Relaxed point defects in MgZr3N (Pm-3m)

Each is one defect in a periodic cell, named by the atoms that it adds and removes. Nearby atoms may have rearranged, and its site needn't be the most stable one. Unless it was free, the lattice is the bulk crystal's, which may come from another functional.

Cu in place of one Mg atom (CuMg9N10Zr30), relaxed in r2SCAN:
50
Lattice="9.0367 0 -4.5184 4.5184 0 9.0367 0 -9.0367 4.5184" pbc="T T T"
N 6.783 -2.253 -2.264
Zr 9.039 -2.221 -2.298
Zr 6.817 -6.808 0.002
Mg 4.518 -4.518 0
Mg 9.042 -4.504 -0.003
Zr 6.795 -2.248 -0.004
Cu 0 0 0
Mg 4.527 0 -0.013
Zr 6.823 -9.035 2.219
Zr 9.04 -6.808 2.224
Zr 4.514 -2.255 2.241
Zr 2.22 0 2.209
Zr 4.517 -6.786 2.257
N 6.783 -6.783 2.255
Zr 2.247 -4.518 2.257
Zr 6.784 -4.519 2.254
N 2.254 -2.253 2.254
N 6.778 -2.258 2.259
N 11.301 -2.254 2.264
Zr 9.042 -2.248 2.278
Zr 6.778 0 2.259
Zr 11.335 0 2.31
Mg 9.048 -9.035 4.528
Zr 2.222 -6.807 4.515
Zr 6.793 -6.781 4.515
Zr 11.296 -6.796 4.519
Mg 4.51 -4.518 4.517
Mg 9.045 -4.519 4.52
Zr 6.762 -2.255 4.522
Zr 2.259 -2.241 4.518
Zr 11.333 -2.23 4.522
Mg 4.507 -0.002 4.509
Mg 9.028 0 4.532
N 2.254 -6.783 6.773
Zr 4.513 -6.789 6.759
N 6.777 -6.778 6.778
Zr 9.041 -6.782 6.796
N 11.301 -6.784 6.783
Zr 2.259 -4.518 6.778
Zr 6.771 -4.518 6.782
Zr 11.308 -4.519 6.78
N 6.772 -2.254 6.782
Zr 9.038 -2.25 6.78
Zr 4.515 -2.228 6.812
Zr 6.732 -0.001 6.818
Zr 6.76 -6.789 9.041
Mg 4.513 -4.532 9.04
Zr 6.738 -2.229 9.034
Zr 4.516 -6.816 11.334
N 6.772 -6.784 11.3

Cu in place of one Zr atom (CuMg10N10Zr29), relaxed in r2SCAN:
50
Lattice="9.0367 0 -4.5184 4.5184 0 9.0367 0 -9.0367 4.5184" pbc="T T T"
Zr 9.033 -2.283 -2.278
N 6.781 -2.246 -2.257
Zr 6.882 -6.777 0.024
Mg 4.544 -4.528 0.021
Mg 9.031 -4.507 -0.011
Zr 2.261 -2.258 -0.001
Zr 6.788 -2.251 0.004
Mg 9.042 -0.012 0.011
Zr 6.874 -9.008 2.263
N 2.279 -6.777 2.266
Zr 4.564 -6.785 2.269
N 6.96 -6.777 2.263
Cu 9.037 -6.778 2.259
Zr 2.266 -4.528 2.258
Zr 6.863 -4.546 2.266
Zr 11.199 -4.547 2.255
N 2.253 -2.252 2.256
Zr 4.518 -2.259 2.259
N 6.784 -2.266 2.263
N 11.293 -2.272 2.257
Zr 9.04 -2.235 2.278
Mg 4.517 -9.006 4.522
Zr 2.162 -6.775 4.536
Zr 6.874 -6.781 4.501
Zr 11.192 -6.778 4.494
Mg 4.52 -4.549 4.515
Mg 9.037 -4.503 4.535
Zr 2.249 -2.267 4.514
Zr 6.775 -2.261 4.519
Zr 11.296 -2.259 4.518
Zr 2.174 -9.009 6.771
Zr 6.77 -9.028 6.779
Zr 11.316 -9.033 6.777
N 2.077 -6.778 6.773
Zr 4.473 -6.77 6.768
N 6.758 -6.778 6.771
Zr 9.039 -6.792 6.81
N 11.296 -6.778 6.778
Zr 6.803 -4.528 6.777
Zr 11.275 -4.522 6.778
Zr 4.513 -2.29 6.753
N 6.778 -2.259 6.778
Zr 9.043 -2.228 6.802
Mg 4.493 -9.027 9.015
Zr 6.778 -6.778 9.037
Mg 4.496 -4.533 9.012
Mg 4.518 -0.016 9.02
Mg 9.059 -9.022 9.061
Zr 6.752 -9.027 11.297
Zr 4.516 -6.763 11.264

Cu in place of one N atom (CuMg10N9Zr30), relaxed in r2SCAN:
50
Lattice="9.0367 0 -4.5184 4.5184 0 9.0367 0 -9.0367 4.5184" pbc="T T T"
N 6.774 -2.254 -2.254
Zr 9.03 -2.282 -2.255
Zr 6.758 -0.01 -2.246
Mg 9.047 -9.028 0.024
Zr 6.762 -6.772 0.037
Mg 4.521 -4.513 -0.002
Mg 9.046 -4.528 0.025
Zr 6.78 -2.259 0.002
Mg 4.5 -0.006 0.01
Zr 4.487 -6.79 2.248
Zr 2.254 -4.552 2.234
Zr 6.798 -0.011 2.248
N 6.677 -6.776 2.276
Zr 8.867 -6.771 2.278
Zr 6.757 -4.507 2.271
Zr 11.298 -4.34 2.265
N 2.26 -2.365 2.255
Zr 4.525 -2.281 2.256
N 6.778 -2.259 2.259
Zr 9.03 -2.238 2.262
N 11.295 -2.154 2.263
Zr 2.257 -0.178 2.253
Zr 2.249 -6.79 4.35
Mg 9.056 -9.026 4.506
Zr 6.778 -6.778 4.518
Mg 4.499 -4.529 4.531
Mg 9.055 -4.512 4.509
Zr 2.259 -2.259 4.518
Zr 6.775 -2.26 4.516
Zr 11.302 -2.234 4.53
Mg 9.035 -0.005 4.521
Zr 11.307 -6.765 4.687
Zr 11.302 -9.003 6.803
Cu 2.259 -6.778 6.778
Zr 4.689 -6.784 6.758
N 6.878 -6.779 6.761
Zr 9.068 -6.766 6.789
Zr 6.797 -4.508 6.764
Zr 11.302 -4.497 6.799
N 6.781 -2.264 6.772
Zr 9.037 -2.259 6.778
Zr 4.525 -2.236 6.773
Zr 6.772 -0.021 6.756
N 11.312 -6.75 6.881
Mg 4.509 -9.027 9.012
Zr 6.794 -6.784 8.999
Mg 4.508 -4.527 9.013
Zr 6.771 -2.284 9.025
N 6.762 -6.805 11.193
Zr 4.518 -6.778 11.296
